Relaxed structures: Ca2AgGa6Sn

In Ca2AgGa6Sn, one Ca atom in 6 was replaced by Ti, Sr or Ba. All runs used one cell of 30 atoms, in which the atoms and the lattice relaxed.

Ca2AgGa6Sn (C222), relaxed in PBEsol:
{"group": "C222", "cell": {"a": 6.121, "b": 6.126, "c": 10.931}, "sites": [["Ag", "2a", 0, 0, 0], ["Ca", "4k", 0.25, 0.25, 0.7387], ["Ga", "2c", 0, 0.5, 0.5], ["Ga", "2d", 0, 0, 0.5], ["Ga", "4k", 0.25, 0.25, 0.1486], ["Ga", "4k", 0.25, 0.25, 0.3709], ["Sn", "2b", 0, 0.5, 0]]}

Ti substituting for Ca in Ca2AgGa6Sn (C222), 1 in 6, relaxed in PBEsol:
30
Lattice="4.3215 -4.3592 0 4.2346 8.632 0 0 0 11.0233" pbc="T T T"
Ag 4.293 -0.029 0.04
Ga 2.01 -0.055 1.602
Ga 6.41 4.287 1.578
Ga 2.253 4.357 1.602
Ca 4.312 -2.131 2.745
Ca 4.273 2.073 2.745
Ga 2.046 -0.095 4.025
Ga 6.41 4.287 4.007
Ga 2.218 4.397 4.025
Ti 4.249 6.467 4.234
Ga 4.293 -0.029 5.374
Ga 2.132 2.151 5.374
Ga 4.278 -4.188 5.541
Ga 2.328 -2.215 5.514
Ga 6.257 2.157 5.514
Ga 4.307 4.131 5.541
Ga 4.249 6.467 6.831
Ga 4.384 -2.099 6.959
Ga 4.201 2.041 6.959
Ca 2.122 -0.001 8.118
Ca 2.142 4.303 8.118
Ca 6.41 4.287 8.201
Ga 4.249 6.467 9.266
Ga 4.295 -2.128 9.387
Ga 4.29 2.071 9.387
Ag 4.277 4.294 10.865
Ag 8.543 4.281 10.865
Sn 6.468 2.12 10.986
Sn 2.132 2.151 11.012
Sn 6.351 6.454 10.986

Ti substituting for Ca in Ca2AgGa6Sn (C222), 1 in 6, relaxed in r2SCAN:
30
Lattice="4.3668 -4.3918 0 4.2821 8.6995 0 0 0 11.0431" pbc="T T T"
Ag 4.339 -0.028 0.02
Ga 2.059 -0.048 1.598
Ga 6.48 4.322 1.577
Ga 2.252 4.384 1.598
Ca 4.362 -2.155 2.742
Ca 4.315 2.099 2.742
Ga 2.082 -0.084 4.033
Ga 6.48 4.322 4.017
Ga 2.228 4.419 4.033
Ti 4.296 6.518 4.316
Ga 4.339 -0.028 5.39
Ga 2.155 2.168 5.396
Ga 4.33 -4.2 5.527
Ga 2.372 -2.226 5.508
Ga 6.305 2.17 5.508
Ga 4.347 4.144 5.527
Ga 4.296 6.518 6.858
Ga 4.422 -2.124 6.966
Ga 4.255 2.068 6.966
Ca 2.152 0.002 8.125
Ca 2.158 4.334 8.125
Ca 6.48 4.322 8.209
Ga 4.296 6.518 9.301
Ga 4.338 -2.159 9.404
Ga 4.339 2.103 9.404
Ag 4.316 4.333 10.903
Ag 8.643 4.31 10.903
Sn 6.535 2.139 11.01
Sn 2.155 2.168 11.02
Sn 6.424 6.505 11.01

Sr substituting for Ca in Ca2AgGa6Sn (C222), 1 in 6, relaxed in PBEsol:
30
Lattice="4.3467 -4.35 0 4.3426 8.6959 0 0 0 10.9353" pbc="T T T"
Ga 2.194 0.019 1.617
Ga 6.496 -0.021 1.617
Ga 6.517 4.347 1.611
Ca 4.343 -2.18 2.855
Ca 4.347 2.178 2.855
Sr 4.343 6.522 2.863
Ga 2.19 0.021 4.061
Ga 6.5 -0.024 4.061
Ga 6.517 4.347 4.071
Ga 2.189 -2.164 5.473
Ga 0.009 0.017 5.476
Ga 4.345 -0.001 5.479
Ga 2.172 2.174 5.484
Ga 6.502 2.161 5.473
Ga 4.335 4.331 5.476
Ga 4.345 -2.172 6.886
Ga 4.346 2.169 6.886
Ga 4.343 6.522 6.864
Ca 2.169 -0.002 8.082
Ca 2.175 4.349 8.082
Ca 6.517 4.347 8.077
Ga 4.34 -2.178 9.315
Ga 4.351 2.176 9.315
Ga 4.343 6.522 9.304
Sn 2.171 -2.169 10.931
Ag 0.007 0.003 10.925
Ag 4.345 -0.001 10.921
Sn 2.172 2.174 10.922
Sn 6.519 2.166 10.931
Ag 4.337 4.344 10.925

Sr substituting for Ca in Ca2AgGa6Sn (C222), 1 in 6, relaxed in r2SCAN:
30
Lattice="4.3746 -4.3785 0 4.3873 8.7697 0 0 0 10.9666" pbc="T T T"
Ga 2.213 0.022 1.62
Ga 6.544 -0.013 1.62
Ga 6.572 4.389 1.613
Ca 4.374 -2.193 2.871
Ca 4.384 2.201 2.871
Sr 4.385 6.578 2.875
Ga 2.208 0.024 4.078
Ga 6.549 -0.015 4.078
Ga 6.572 4.389 4.089
Ga 2.206 -2.177 5.49
Ga 0.011 0.019 5.493
Ga 4.379 0.004 5.495
Ga 2.192 2.193 5.497
Ga 6.552 2.186 5.49
Ga 4.372 4.368 5.493
Ga 4.377 -2.183 6.902
Ga 4.38 2.191 6.902
Ga 4.385 6.578 6.879
Ca 2.186 0 8.098
Ca 2.197 4.387 8.098
Ca 6.572 4.389 8.091
Ga 4.373 -2.189 9.342
Ga 4.385 2.198 9.342
Ga 4.385 6.578 9.332
Sn 2.187 -2.183 10.96
Ag 0.008 0.004 10.955
Ag 4.379 0.004 10.953
Sn 2.192 2.193 10.955
Sn 6.57 2.191 10.96
Ag 4.375 4.383 10.955

Ba substituting for Ca in Ca2AgGa6Sn (C222), 1 in 6, relaxed in PBEsol:
30
Lattice="4.3649 -4.3741 0 4.3552 8.7385 0 0 0 10.9478" pbc="T T T"
Ga 2.218 0.036 1.609
Ga 6.505 -0.043 1.609
Ga 6.539 4.366 1.593
Ca 4.358 -2.195 2.855
Ca 4.365 2.189 2.855
Ba 4.357 6.553 2.883
Ga 6.507 -0.051 4.07
Ga 2.217 0.044 4.07
Ga 6.539 4.366 4.096
Ga 2.217 -2.16 5.485
Ga 0.021 0.038 5.493
Ga 4.362 -0.003 5.498
Ga 2.179 2.184 5.509
Ga 6.506 2.154 5.485
Ga 4.338 4.33 5.493
Ga 4.36 -2.18 6.905
Ga 4.363 2.174 6.905
Ga 4.357 6.553 6.852
Ca 2.173 -0.004 8.098
Ca 2.186 4.372 8.098
Ca 6.539 4.366 8.086
Ga 4.35 -2.191 9.332
Ga 4.374 2.184 9.332
Ga 4.357 6.553 9.302
Sn 2.176 -2.173 10.938
Ag 0.015 0.007 10.915
Ag 4.362 -0.003 10.922
Sn 2.179 2.184 10.922
Sn 6.547 2.166 10.938
Ag 4.344 4.36 10.915

Ba substituting for Ca in Ca2AgGa6Sn (C222), 1 in 6, relaxed in r2SCAN:
30
Lattice="4.399 -4.409 0 4.3939 8.8129 0 0 0 10.9857" pbc="T T T"
Ga 2.244 0.039 1.614
Ga 6.551 -0.042 1.614
Ga 6.594 4.405 1.594
Ca 4.392 -2.215 2.873
Ca 4.403 2.212 2.873
Ba 4.395 6.609 2.894
Ga 2.239 0.046 4.092
Ga 6.556 -0.05 4.092
Ga 6.594 4.405 4.12
Ga 2.24 -2.176 5.509
Ga 0.024 0.042 5.515
Ga 4.397 -0.002 5.517
Ga 2.198 2.203 5.524
Ga 6.555 2.172 5.509
Ga 4.371 4.364 5.515
Ga 4.399 -2.195 6.924
Ga 4.395 2.192 6.924
Ga 4.395 6.609 6.873
Ca 2.19 -0.005 8.119
Ca 2.205 4.41 8.119
Ca 6.594 4.405 8.103
Ga 4.395 6.609 9.337
Ga 4.389 -2.208 9.363
Ga 4.405 2.204 9.363
Sn 2.199 -2.19 10.969
Ag 0.018 0.009 10.951
Ag 4.397 -0.002 10.958
Sn 2.198 2.203 10.963
Sn 6.596 2.186 10.969
Ag 4.377 4.397 10.951
